Relaxed point defects in SnTi2O6 (Pnnm)

Each is one defect in a periodic cell, named by the atoms that it adds and removes. Nearby atoms may have rearranged, and its site needn't be the most stable one. Unless it was free, the lattice is the bulk crystal's, which may come from another functional.

O in place of one Ti atom (O85Sn14Ti27, charge -3, atomic moments summing to 0.9 μB), loosely relaxed in r2SCAN:
126
Lattice="0 -9.3121 -3.0334 0 4.6561 -9.1002 13.9766 -4.6561 3.0334" pbc="T T T"
O 0.937 -5.609 -10.599
O 5.611 -5.584 -10.379
O 3.683 -3.618 -10.377
Ti 4.667 -4.681 -9.224
O 10.734 -7.874 -9.095
O 3.193 -6.059 -9.099
O 8.035 -6.076 -9.088
Sn 0.004 -4.626 -9.093
O 6.054 -3.26 -9.061
Sn 0.066 0.042 -9.096
Ti 4.603 -0.011 -9.091
O 1.537 1.546 -9.079
O 1.42 -3.141 -9.047
O 3.215 -1.344 -9.044
O 8.486 -8.433 -7.573
O 13.008 -8.352 -7.589
Sn 6.993 -6.951 -7.584
Ti 11.633 -6.949 -7.632
O 0.953 -5.584 -7.591
O 10.26 -5.555 -7.562
O 8.473 -3.783 -7.582
O 13.029 -3.684 -7.574
Ti 2.4 -2.345 -7.578
Sn 6.997 -2.289 -7.583
O 0.968 -0.905 -7.563
O 5.516 -0.849 -7.594
O 3.731 0.94 -7.559
Sn 6.994 2.314 -7.585
Ti 2.432 -6.931 -7.462
O 5.517 -5.519 -7.537
O 3.731 -3.686 -7.513
Ti 2.289 2.228 -7.386
Ti 9.354 -9.295 -6.106
O 6.069 -7.918 -6.093
O 10.747 -7.887 -6.068
O 1.417 -7.805 -6.098
O 12.524 -6.096 -6.058
O 3.209 -5.986 -6.07
Sn 0.019 -4.655 -6.058
Ti 9.344 -4.65 -6.096
Ti 4.648 -4.618 -6.106
O 6.058 -3.258 -6.069
O 10.733 -3.228 -6.068
O 7.982 -1.365 -6.066
O 12.492 -1.447 -6.062
Ti 9.39 0.005 -6.104
O 7.969 -6.036 -6.036
O 1.448 -3.164 -6.044
O 3.233 -1.383 -6.04
Ti 4.622 0.02 -5.996
O 6.097 1.329 -6.047
O 1.413 1.443 -6.034
O 3.676 -8.28 -4.785
O 8.496 -8.436 -4.568
Ti 11.615 -6.982 -4.612
O 10.258 -5.554 -4.552
O 5.502 -5.506 -4.584
O 8.489 -3.769 -4.56
O 13.017 -3.692 -4.557
Sn 6.992 -2.31 -4.551
Ti 11.599 -2.332 -4.588
O 5.518 -0.88 -4.578
O 10.262 -0.892 -4.565
O 3.744 0.982 -4.617
O 10.253 -10.218 -4.537
O 12.991 -8.367 -4.531
Ti 2.431 -7.029 -4.49
Sn 6.944 -6.993 -4.517
O 0.96 -5.59 -4.545
O 3.753 -3.702 -4.524
Ti 2.393 -2.315 -4.548
O 0.936 -0.937 -4.546
Ti 9.348 -9.305 -3.073
Ti 9.351 -4.686 -3.071
O 12.508 -10.765 -3.036
O 7.982 -10.694 -3.026
O 1.471 -7.86 -3.019
O 6.081 -7.927 -3.039
O 10.718 -7.888 -3.028
O 3.268 -6.084 -3.032
O 12.481 -6.128 -3.032
O 7.998 -5.996 -3.026
Sn 13.931 -4.695 -3.029
Sn 0.049 -4.641 -3.023
Ti 4.618 -4.648 -3.03
O 6.101 -3.34 -3.045
O 1.484 -3.16 -3.028
O 10.737 -3.218 -3.039
O 3.224 -1.377 -3.042
O 8.031 -1.411 -3.046
O 12.5 -1.438 -3.032
Ti 4.693 0.005 -2.912
O 5.617 -0.927 -1.751
Ti 11.614 -11.635 -1.573
O 3.722 -3.809 -1.574
Ti 11.597 -2.314 -1.572
O 0.86 -0.973 -1.55
O 10.261 -10.214 -1.516
O 8.498 -8.444 -1.496
O 13.007 -8.361 -1.502
Ti 2.444 -7.027 -1.503
Sn 6.947 -7.025 -1.544
Ti 11.602 -7.013 -1.548
O 0.975 -5.571 -1.501
O 10.253 -5.56 -1.515
O 5.512 -5.517 -1.485
O 8.5 -3.769 -1.507
O 12.979 -3.709 -1.53
Sn 7.009 -2.336 -1.512
Ti 2.423 -2.247 -1.531
O 3.877 -1.758 -0.182
O 2.932 -0.814 -0.158
O 12.509 -10.746 0.007
Ti 9.365 -9.328 -0.038
O 10.739 -7.896 0.012
O 12.474 -6.095 -0.005
O 7.969 -6.041 -0.034
Ti 9.361 -4.67 -0.043
Sn 13.963 -4.627 -0.01
O 6.045 -3.283 -0.005
O 10.737 -3.233 0.008
Sn 0.003 -0.004 0
Ti 11.63 -6.987 1.478
O 10.248 -5.561 1.521
O 8.481 -3.79 1.507
O 13 -3.69 1.527

O in place of one Sn atom (O85Sn13Ti28, charge -2), loosely relaxed in r2SCAN:
126
Lattice="0 -9.3121 -3.0334 0 4.6561 -9.1002 13.9766 -4.6561 3.0334" pbc="T T T"
O 1.016 -5.661 -10.603
O 0.937 -0.968 -10.615
Sn 0.046 -4.665 -9.198
O 10.69 -7.865 -9.08
O 3.278 -6.076 -9.075
O 7.961 -6.031 -9.102
Ti 4.612 -4.661 -9.087
Ti 9.298 -4.627 -9.051
O 6.033 -3.277 -9.101
O 1.507 -3.2 -9.1
O 3.256 -1.389 -9.087
Sn 0.014 0.022 -9.098
Ti 4.55 0.043 -9.097
O 1.519 1.416 -9.112
O 8.468 -8.453 -7.593
Ti 2.397 -6.976 -7.58
Sn 6.989 -6.985 -7.587
Ti 11.684 -7.026 -7.572
O 0.963 -5.614 -7.623
O 5.54 -5.515 -7.596
O 10.228 -5.498 -7.588
O 8.468 -3.75 -7.583
O 3.763 -3.73 -7.596
Ti 2.416 -2.3 -7.613
Sn 6.97 -2.312 -7.587
O 0.951 -0.954 -7.577
O 5.531 -0.859 -7.577
O 3.777 0.905 -7.574
Ti 2.269 2.422 -7.595
O 12.971 -8.165 -7.371
O 12.47 -1.36 -6.26
O 13.062 -0.041 -6.346
Ti 9.398 -9.333 -6.086
O 6.044 -7.932 -6.076
O 1.445 -7.849 -6.056
O 3.264 -6.061 -6.098
O 7.98 -6.038 -6.069
Sn 0.039 -4.665 -6.103
Ti 9.419 -4.71 -6.054
O 6.044 -3.275 -6.07
O 1.493 -3.198 -6.08
O 10.794 -3.217 -6.06
O 3.26 -1.407 -6.077
O 7.974 -1.38 -6.068
Ti 4.605 0.013 -6.104
Ti 9.331 0.008 -6.092
O 6.041 1.386 -6.071
O 10.677 -7.847 -6.035
O 12.443 -6.012 -5.995
Ti 4.604 -4.678 -6.039
Sn 0.026 0.018 -6.043
O 1.509 1.431 -6.04
O 3.746 -8.414 -4.563
O 13.015 -8.379 -4.572
Sn 6.977 -6.986 -4.557
Ti 11.648 -7.013 -4.585
O 0.972 -5.61 -4.571
O 5.538 -5.522 -4.572
O 3.762 -3.747 -4.575
Sn 6.99 -2.33 -4.551
O 5.548 -0.854 -4.555
O 10.266 -10.205 -4.548
O 8.458 -8.449 -4.548
Ti 2.336 -7.049 -4.502
O 10.226 -5.551 -4.534
O 8.488 -3.767 -4.549
O 13.056 -3.642 -4.542
Ti 2.373 -2.352 -4.548
Ti 11.58 -2.358 -4.459
O 0.967 -0.966 -4.539
O 10.274 -0.89 -4.55
O 3.757 0.91 -4.54
Ti 9.332 -9.271 -3.06
Sn 0.018 -4.67 -3.054
O 1.507 -3.238 -3.073
O 3.31 -1.442 -3.081
Ti 4.618 -0.029 -3.059
O 12.539 -10.821 -2.987
O 7.97 -10.697 -3.04
Ti 4.602 -9.327 -3.04
O 6.024 -7.929 -3.043
O 10.725 -7.892 -3.037
O 1.524 -7.804 -3.045
O 3.277 -6.053 -3.043
O 12.507 -6.096 -3.038
O 7.959 -6.038 -3.04
Ti 4.603 -4.664 -2.994
Ti 9.317 -4.663 -3.045
O 6.044 -3.277 -3.041
O 10.75 -3.223 -3.042
O 12.514 -1.453 -3.029
O 7.984 -1.379 -3.037
Sn 0.041 -0.056 -2.955
O 13.017 -8.38 -1.552
Ti 2.32 -7.043 -1.586
Ti 11.645 -6.985 -1.567
O 1.088 -1.009 -1.59
Sn 6.981 -11.633 -1.524
Ti 11.47 -11.576 -1.454
O 5.535 -10.167 -1.521
O 10.206 -10.222 -1.519
O 3.749 -8.407 -1.524
O 8.449 -8.434 -1.531
Sn 6.964 -6.982 -1.521
O 10.245 -5.551 -1.522
O 5.529 -5.524 -1.527
O 3.781 -3.76 -1.535
O 8.465 -3.787 -1.536
O 13.018 -3.735 -1.457
Sn 6.989 -2.325 -1.526
Ti 2.322 -2.245 -1.501
O 5.541 -0.858 -1.523
Ti 11.657 -2.317 -1.444
O 12.495 -10.772 -0.055
O 10.706 -7.899 -0.056
O 12.519 -6.175 -0.037
O 7.953 -6.027 -0.012
Ti 9.381 -4.685 -0.024
O 6.039 -3.276 -0.006
O 10.701 -3.213 -0.024
O 3.304 -1.437 0.002
Ti 11.55 -7.058 1.434
O 13.002 -8.386 1.492
O 10.212 -5.579 1.48
O 12.728 -3.997 1.531
O 8.469 -3.778 1.526

O in place of one Sn atom (O85Sn13Ti28, charge -4), loosely relaxed in r2SCAN:
126
Lattice="0 -9.3121 -3.0334 0 4.6561 -9.1002 13.9766 -4.6561 3.0334" pbc="T T T"
O 1.044 -5.662 -10.587
Sn 0.005 -4.661 -9.23
O 3.3 -6.088 -9.088
O 7.961 -6.047 -9.093
Ti 4.615 -4.655 -9.087
O 6.034 -3.281 -9.101
O 1.494 -3.204 -9.118
O 3.262 -1.404 -9.086
Sn 0.008 0 -9.101
Ti 4.562 0.028 -9.073
O 1.517 1.403 -9.104
O 10.495 -7.773 -9.009
Ti 9.429 -4.684 -9.047
Ti 11.656 -7.075 -7.603
Ti 2.378 -6.959 -7.601
Sn 6.992 -6.984 -7.574
O 0.964 -5.606 -7.636
O 5.536 -5.518 -7.587
O 8.45 -3.79 -7.582
O 3.757 -3.738 -7.606
Ti 2.415 -2.319 -7.611
Sn 6.991 -2.332 -7.576
O 0.964 -0.971 -7.584
O 5.537 -0.873 -7.583
O 10.231 -0.916 -7.556
O 3.777 0.887 -7.568
Ti 2.278 2.411 -7.598
O 8.4 -8.495 -7.545
O 12.909 -8.293 -7.5
O 10.221 -5.52 -7.549
Ti 11.685 -2.249 -7.506
O 1.556 -7.889 -6.108
O 6.02 -7.931 -6.061
O 3.266 -6.053 -6.098
O 7.958 -6.047 -6.06
Sn 0.002 -4.644 -6.122
Ti 9.381 -4.643 -6.064
O 6.029 -3.282 -6.065
O 10.692 -3.261 -6.051
O 1.5 -3.215 -6.085
O 3.268 -1.426 -6.079
O 7.954 -1.388 -6.057
Sn 0.013 -0.019 -6.05
Ti 4.612 0.005 -6.083
O 6.037 1.379 -6.064
Ti 9.371 -9.32 -6.013
O 10.672 -7.875 -6.017
O 12.463 -6.066 -6.031
Ti 4.621 -4.703 -6.022
O 12.497 -1.602 -6.018
Ti 9.35 0.034 -6.014
O 1.511 1.417 -6.047
O 10.215 -10.246 -4.561
O 3.755 -8.419 -4.557
O 13.037 -8.345 -4.61
Ti 11.635 -6.978 -4.574
O 0.957 -5.614 -4.593
O 5.535 -5.536 -4.566
O 3.767 -3.749 -4.564
Ti 11.637 -2.31 -4.578
O 0.983 -0.993 -4.557
O 3.777 0.904 -4.554
O 8.45 -8.465 -4.534
Ti 2.32 -7.05 -4.512
Sn 7.002 -6.993 -4.547
O 10.224 -5.572 -4.525
O 8.454 -3.796 -4.522
O 13.029 -3.728 -4.528
Ti 2.397 -2.385 -4.544
Sn 6.99 -2.335 -4.547
O 5.533 -0.873 -4.545
O 10.252 -0.895 -4.545
O 12.444 -10.684 -3.107
O 3.279 -6.052 -3.056
O 1.506 -3.251 -3.068
O 3.28 -1.437 -3.063
Ti 4.617 -0.011 -3.053
O 7.959 -10.707 -3.033
Ti 4.623 -9.339 -3.041
Ti 9.372 -9.332 -2.978
O 6.023 -7.938 -3.035
O 10.738 -7.914 -3.017
O 1.567 -7.825 -3.035
O 12.503 -6.124 -3.028
O 7.956 -6.049 -3.029
Ti 4.611 -4.677 -2.958
Ti 9.39 -4.645 -3.033
O 6.033 -3.287 -3.032
O 10.725 -3.276 -3.004
O 12.509 -1.476 -3.03
O 7.963 -1.408 -3.023
Sn 0.079 -0.063 -2.994
O 13.398 -12.612 -1.709
Ti 2.33 -7.046 -1.585
Ti 11.642 -11.698 -1.508
Sn 6.997 -11.642 -1.514
O 5.539 -10.178 -1.522
O 10.212 -10.234 -1.518
O 8.461 -8.457 -1.526
O 3.759 -8.414 -1.519
O 13.038 -8.35 -1.537
Sn 7.003 -6.997 -1.516
Ti 11.572 -7.015 -1.509
O 0.947 -5.629 -1.527
O 10.24 -5.594 -1.503
O 5.538 -5.542 -1.517
O 3.774 -3.773 -1.524
O 8.462 -3.812 -1.491
O 13.051 -3.726 -1.485
Sn 6.999 -2.352 -1.511
Ti 11.639 -2.342 -1.509
Ti 2.294 -2.243 -1.498
O 1.025 -1.023 -1.55
O 5.538 -0.874 -1.521
O 12.451 -10.729 0.002
Sn 13.968 -9.337 -0.022
O 10.742 -7.916 -0.019
O 7.972 -6.061 0.004
O 12.511 -6.088 0.026
Ti 9.373 -4.674 0.027
O 6.022 -3.276 0.006
O 10.745 -3.262 -0.017
O 3.298 -1.443 -0.007
O 13.036 -8.363 1.505
O 8.444 -3.81 1.496
O 12.382 -3.997 2.086

O in place of one Sn atom (O85Sn13Ti28, charge -6), loosely relaxed in r2SCAN:
126
Lattice="0 -9.3121 -3.0334 0 4.6561 -9.1002 13.9766 -4.6561 3.0334" pbc="T T T"
O 0.035 -4.645 -11.411
O 3.726 -3.78 -10.615
O 0.916 -0.976 -10.631
O 1.352 -5.916 -10.196
O 10.637 -7.854 -9.164
O 7.947 -6.038 -9.113
Ti 4.595 -4.666 -9.108
O 6.027 -3.276 -9.11
O 1.48 -3.178 -9.127
O 3.269 -1.401 -9.087
Sn -0.001 0.029 -9.102
Ti 4.623 -0.046 -9.124
O 1.54 1.374 -9.131
O 3.492 -6.194 -9.003
Ti 2.31 -6.941 -7.68
Ti 11.501 -6.908 -7.688
O 0.948 -5.588 -7.676
Ti 2.36 -2.36 -7.668
Ti 2.482 2.257 -7.652
O 8.432 -8.453 -7.604
Sn 6.993 -6.974 -7.587
O 10.128 -5.493 -7.576
O 8.42 -3.771 -7.583
O 3.742 -3.743 -7.616
Sn 6.989 -2.337 -7.583
Ti 11.649 -2.281 -7.564
O 0.941 -0.974 -7.592
O 5.566 -0.889 -7.578
O 3.845 0.826 -7.567
O 8.429 0.841 -7.595
Sn 6.987 2.315 -7.585
O 5.59 -5.473 -7.549
O 12.559 -8.115 -7.199
Sn 13.968 -9.302 -6.411
O 1.485 -7.86 -6.095
O 6.03 -7.931 -6.072
O 7.949 -6.055 -6.053
O 3.273 -6.043 -6.11
Ti 4.622 -4.709 -6.062
Ti 9.346 -4.64 -6.056
O 10.679 -3.281 -6.055
O 1.481 -3.202 -6.098
O 6.015 -3.25 -6.058
O 12.39 -1.553 -6.085
O 3.255 -1.421 -6.066
O 7.985 -1.396 -6.067
Ti 4.611 -0.035 -6.057
Ti 9.38 -0.006 -6.056
O 6.029 1.383 -6.06
Ti 9.355 -9.261 -6.04
O 10.487 -7.759 -5.952
O 12.384 -5.914 -5.989
Sn 0.018 -0.032 -6.027
O 1.611 1.239 -5.964
O 13.024 -8.34 -4.652
O 10.225 -10.199 -4.571
O 3.754 -8.413 -4.581
Ti 2.337 -7.001 -4.588
Ti 11.656 -6.987 -4.645
O 0.938 -5.598 -4.628
O 5.536 -5.514 -4.571
O 3.761 -3.736 -4.564
Ti 2.362 -2.326 -4.564
Sn 6.996 -2.323 -4.551
Ti 11.636 -2.307 -4.624
O 5.556 -0.869 -4.55
O 8.384 -8.487 -4.511
Sn 6.977 -6.988 -4.54
O 10.194 -5.538 -4.51
O 8.43 -3.786 -4.531
O 13.078 -3.658 -4.509
O 0.924 -1.012 -4.489
O 10.244 -0.872 -4.54
O 3.792 0.875 -4.524
O 12.461 -10.713 -3.098
Ti 4.625 -9.346 -3.054
Sn 13.966 -9.297 -3.143
O 1.594 -7.738 -3.098
Sn -0.001 -4.672 -3.08
O 1.525 -3.278 -3.075
O 3.3 -1.455 -3.08
Ti 4.587 0.014 -3.057
O 7.974 -10.72 -3.026
Ti 9.398 -9.333 -3.025
O 5.982 -7.904 -3.032
O 10.723 -7.898 -3.028
O 12.489 -6.102 -3.043
O 3.307 -6.016 -3.047
O 7.944 -6.038 -3.033
Ti 9.395 -4.662 -3.043
Ti 4.571 -4.598 -3.021
O 6.036 -3.265 -3.031
O 10.703 -3.253 -3.012
O 12.488 -1.466 -3.037
O 7.953 -1.383 -3.031
Sn 0.002 0.003 -2.909
Ti 11.675 -11.716 -1.553
O 13.035 -8.346 -1.571
Ti 2.347 -7.007 -1.649
Ti 11.644 -2.328 -1.568
O 1.048 -1.041 -1.599
O 5.553 -10.167 -1.55
O 10.189 -10.188 -1.532
O 8.427 -8.436 -1.535
Sn 6.987 -6.982 -1.521
Ti 11.593 -7.003 -1.546
O 10.228 -5.576 -1.517
O 5.549 -5.527 -1.517
O 3.793 -3.769 -1.517
O 8.434 -3.804 -1.503
O 13.027 -3.716 -1.486
Ti 2.291 -2.259 -1.526
Sn 6.996 -2.325 -1.513
O 5.553 -0.857 -1.51
O 10.712 -7.912 -0.051
O 12.444 -10.691 -0.049
Ti 9.363 -9.275 -0.024
O 12.491 -6.11 -0.015
O 7.967 -6.048 -0.004
Ti 9.356 -4.628 -0.004
O 6.026 -3.275 -0.003
O 10.669 -3.215 -0.046
O 3.324 -1.449 -0.045
O 12.919 -3.623 1.43
O 13.04 -8.347 1.48
O 10.233 -5.558 1.506

O in place of one Sn atom (O85Sn13Ti28, charge -1, atomic moments summing to 0.9 μB), loosely relaxed in r2SCAN:
126
Lattice="0 -9.3121 -3.0334 0 4.6561 -9.1002 13.9766 -4.6561 3.0334" pbc="T T T"
O 0.927 -0.96 -10.624
Sn 0.036 -4.666 -9.204
O 10.694 -7.868 -9.093
O 3.271 -6.074 -9.081
O 7.959 -6.038 -9.1
Ti 4.607 -4.661 -9.095
O 6.036 -3.283 -9.092
O 1.487 -3.196 -9.111
O 3.25 -1.396 -9.095
Sn 0.016 0.018 -9.102
Ti 4.548 0.036 -9.093
O 1.51 1.42 -9.117
Ti 9.262 -4.631 -9.042
O 8.477 -8.457 -7.591
Ti 2.398 -6.967 -7.587
Sn 6.984 -6.99 -7.579
Ti 11.67 -7.024 -7.582
O 0.95 -5.613 -7.627
O 5.54 -5.519 -7.596
O 10.222 -5.49 -7.582
O 3.761 -3.732 -7.601
O 8.469 -3.739 -7.58
Ti 2.414 -2.304 -7.622
Sn 6.957 -2.306 -7.58
O 0.948 -0.956 -7.586
O 5.528 -0.856 -7.58
O 3.773 0.904 -7.577
O 8.471 0.875 -7.57
Sn 6.962 2.328 -7.59
Ti 2.265 2.424 -7.6
O 0.999 3.647 -7.578
O 12.915 -8.242 -7.427
O 12.538 -1.214 -6.238
Ti 9.396 -9.355 -6.088
O 6.045 -7.941 -6.077
O 1.446 -7.847 -6.056
O 3.257 -6.059 -6.101
O 7.986 -6.032 -6.066
Sn 0.053 -4.652 -6.097
Ti 4.609 -4.682 -6.054
O 6.046 -3.282 -6.07
O 1.5 -3.198 -6.088
O 10.818 -3.158 -6.063
O 3.262 -1.411 -6.085
O 7.977 -1.383 -6.064
Sn 0.04 0.019 -6.058
Ti 4.598 0.018 -6.101
Ti 9.322 -0.003 -6.086
O 6.044 1.38 -6.065
O 10.666 -7.847 -6.034
O 12.455 -6.038 -6.022
Ti 9.414 -4.699 -6.047
O 1.503 1.438 -6.044
O 3.748 -8.413 -4.564
O 13.006 -8.389 -4.578
Sn 6.964 -6.989 -4.565
Ti 11.634 -7.03 -4.606
O 0.966 -5.603 -4.565
O 5.535 -5.523 -4.573
O 3.768 -3.748 -4.577
Ti 2.4 -2.361 -4.559
Sn 6.976 -2.329 -4.553
O 0.974 -0.98 -4.567
O 5.543 -0.855 -4.556
O 10.266 -10.212 -4.538
O 8.455 -8.45 -4.549
Ti 2.336 -7.039 -4.502
O 10.237 -5.536 -4.539
O 8.496 -3.76 -4.54
O 13.04 -3.65 -4.546
O 10.292 -0.9 -4.547
O 3.753 0.912 -4.544
Ti 11.538 -2.424 -4.388
Ti 9.309 -9.275 -3.075
Sn 0.02 -4.647 -3.051
O 1.508 -3.227 -3.076
O 3.304 -1.439 -3.078
Ti 4.613 -0.025 -3.06
O 12.546 -10.812 -2.969
O 7.97 -10.701 -3.033
Ti 4.597 -9.327 -3.044
O 6.028 -7.933 -3.044
O 10.721 -7.88 -3.041
O 1.517 -7.801 -3.049
O 3.274 -6.053 -3.043
O 12.505 -6.086 -3.05
O 7.954 -6.049 -3.04
Ti 4.604 -4.669 -2.996
Ti 9.296 -4.689 -3.033
O 6.052 -3.283 -3.039
O 10.741 -3.251 -2.991
O 12.506 -1.476 -3.01
O 7.986 -1.387 -3.036
Sn 0.086 -0.078 -2.993
O 13.011 -8.367 -1.553
Ti 2.315 -7.041 -1.591
Ti 11.654 -6.966 -1.612
O 1.076 -1.012 -1.579
O 5.534 -10.166 -1.521
O 10.206 -10.204 -1.511
O 3.748 -8.407 -1.524
O 8.449 -8.434 -1.527
Sn 6.951 -6.988 -1.513
O 10.235 -5.557 -1.513
O 5.528 -5.527 -1.528
O 3.78 -3.762 -1.536
O 8.469 -3.783 -1.524
O 13.029 -3.743 -1.45
Ti 2.333 -2.254 -1.504
Sn 6.975 -2.325 -1.522
O 5.537 -0.857 -1.525
Ti 11.443 -11.535 -1.447
Ti 11.684 -2.315 -1.409
O 10.705 -7.898 -0.058
O 12.485 -10.752 -0.032
O 12.51 -6.15 -0.033
O 7.956 -6.031 -0.007
Ti 9.361 -4.679 -0.02
O 6.04 -3.283 -0.007
O 10.731 -3.224 0.018
O 3.3 -1.437 0
Ti 11.51 -7.073 1.36
O 13.011 -8.333 1.508
O 10.231 -5.577 1.492
O 12.841 -3.989 1.598
O 13.21 -4.731 2.747

O in place of one Sn atom (O85Sn13Ti28, charge -3, atomic moments summing to 0.9 μB), loosely relaxed in r2SCAN:
126
Lattice="0 -9.3121 -3.0334 0 4.6561 -9.1002 13.9766 -4.6561 3.0334" pbc="T T T"
Sn 6.99 -6.984 -10.609
O 1.031 -5.663 -10.597
O 3.29 -6.086 -9.086
O 7.965 -6.04 -9.091
Ti 4.61 -4.653 -9.091
O 6.034 -3.277 -9.095
O 1.477 -3.206 -9.127
O 3.258 -1.409 -9.092
Sn 0.018 -0.012 -9.101
Ti 4.557 0.029 -9.073
O 1.513 1.399 -9.108
O 10.505 -7.752 -9.016
Ti 9.373 -4.635 -9.014
O 12.883 -8.327 -7.565
Ti 11.637 -7.082 -7.58
Ti 2.371 -6.955 -7.603
Sn 6.99 -6.985 -7.575
O 0.944 -5.609 -7.646
O 5.539 -5.519 -7.587
O 10.223 -5.503 -7.556
O 8.445 -3.779 -7.572
O 3.758 -3.741 -7.61
Ti 2.41 -2.314 -7.615
Sn 6.977 -2.32 -7.571
O 0.96 -0.975 -7.581
O 5.536 -0.866 -7.584
O 3.771 0.886 -7.567
Ti 2.269 2.414 -7.597
O 8.412 -8.49 -7.543
Ti 11.687 -2.287 -7.506
O 10.261 -0.894 -7.546
Sn 13.969 -9.311 -6.22
O 1.543 -7.889 -6.097
O 6.024 -7.934 -6.063
O 3.261 -6.049 -6.103
O 7.964 -6.049 -6.057
Sn 0.014 -4.643 -6.121
O 6.032 -3.28 -6.062
O 1.509 -3.227 -6.09
O 3.275 -1.437 -6.087
O 7.966 -1.387 -6.058
Sn 0.012 -0.013 -6.052
Ti 4.609 0.012 -6.086
O 6.039 1.378 -6.061
Ti 9.385 -9.341 -6.036
O 10.675 -7.872 -6.018
O 12.472 -6.086 -6.034
Ti 4.628 -4.697 -6.043
Ti 9.396 -4.676 -6.037
O 10.688 -3.26 -6.046
O 12.495 -1.613 -6.02
Ti 9.343 0.043 -6.03
O 1.498 1.421 -6.045
O 10.225 -10.242 -4.551
O 3.762 -8.42 -4.56
O 13.028 -8.361 -4.617
Ti 11.645 -6.987 -4.556
O 0.947 -5.633 -4.598
O 5.532 -5.531 -4.568
O 3.775 -3.755 -4.563
Ti 2.419 -2.396 -4.553
Ti 11.642 -2.319 -4.584
O 0.998 -1.008 -4.592
O 3.769 0.905 -4.557
O 8.453 -8.454 -4.531
Ti 2.366 -7.033 -4.513
Sn 6.985 -6.989 -4.547
O 10.231 -5.569 -4.519
O 8.466 -3.793 -4.516
O 13.017 -3.738 -4.531
Sn 6.992 -2.332 -4.547
O 5.538 -0.873 -4.548
O 10.258 -0.887 -4.539
O 12.432 -10.679 -3.068
O 1.554 -7.811 -3.061
O 3.286 -6.054 -3.052
Sn 0.014 -4.68 -3.059
O 1.508 -3.249 -3.071
O 3.28 -1.436 -3.067
Ti 4.616 -0.014 -3.063
O 7.967 -10.702 -3.027
Ti 4.627 -9.35 -3.042
Ti 9.333 -9.289 -3.015
O 6.023 -7.937 -3.034
O 10.739 -7.905 -3.01
O 12.504 -6.121 -3.025
O 7.96 -6.046 -3.025
Ti 4.621 -4.669 -2.964
Ti 9.375 -4.648 -3.021
O 6.045 -3.286 -3.031
O 10.735 -3.276 -2.979
O 12.507 -1.485 -3.018
O 7.972 -1.405 -3.019
Sn 0.154 -0.118 -3.01
O 13.338 -12.655 -1.679
Ti 2.323 -7.062 -1.592
Ti 11.533 -11.539 -1.503
O 5.54 -10.175 -1.521
O 10.21 -10.207 -1.515
O 3.754 -8.42 -1.521
O 8.456 -8.444 -1.525
O 13.036 -8.357 -1.535
Sn 6.986 -6.992 -1.512
Ti 11.593 -7.014 -1.497
O 0.945 -5.637 -1.533
O 10.25 -5.584 -1.492
O 5.539 -5.534 -1.513
O 3.777 -3.771 -1.526
O 8.475 -3.804 -1.482
Ti 11.63 -2.355 -1.513
Ti 2.303 -2.252 -1.496
Sn 6.996 -2.347 -1.508
O 1.029 -1.024 -1.519
O 5.54 -0.872 -1.524
O 13.067 -3.739 -1.439
O 12.461 -10.752 -0.02
O 10.733 -7.902 -0.016
O 7.981 -6.06 0.009
O 12.533 -6.094 0.039
Ti 9.376 -4.686 0.026
O 6.03 -3.274 0.009
O 10.756 -3.249 0.034
O 3.302 -1.448 -0.006
O 13.022 -8.391 1.503
O 8.448 -3.809 1.504
O 12.416 -4.049 1.995
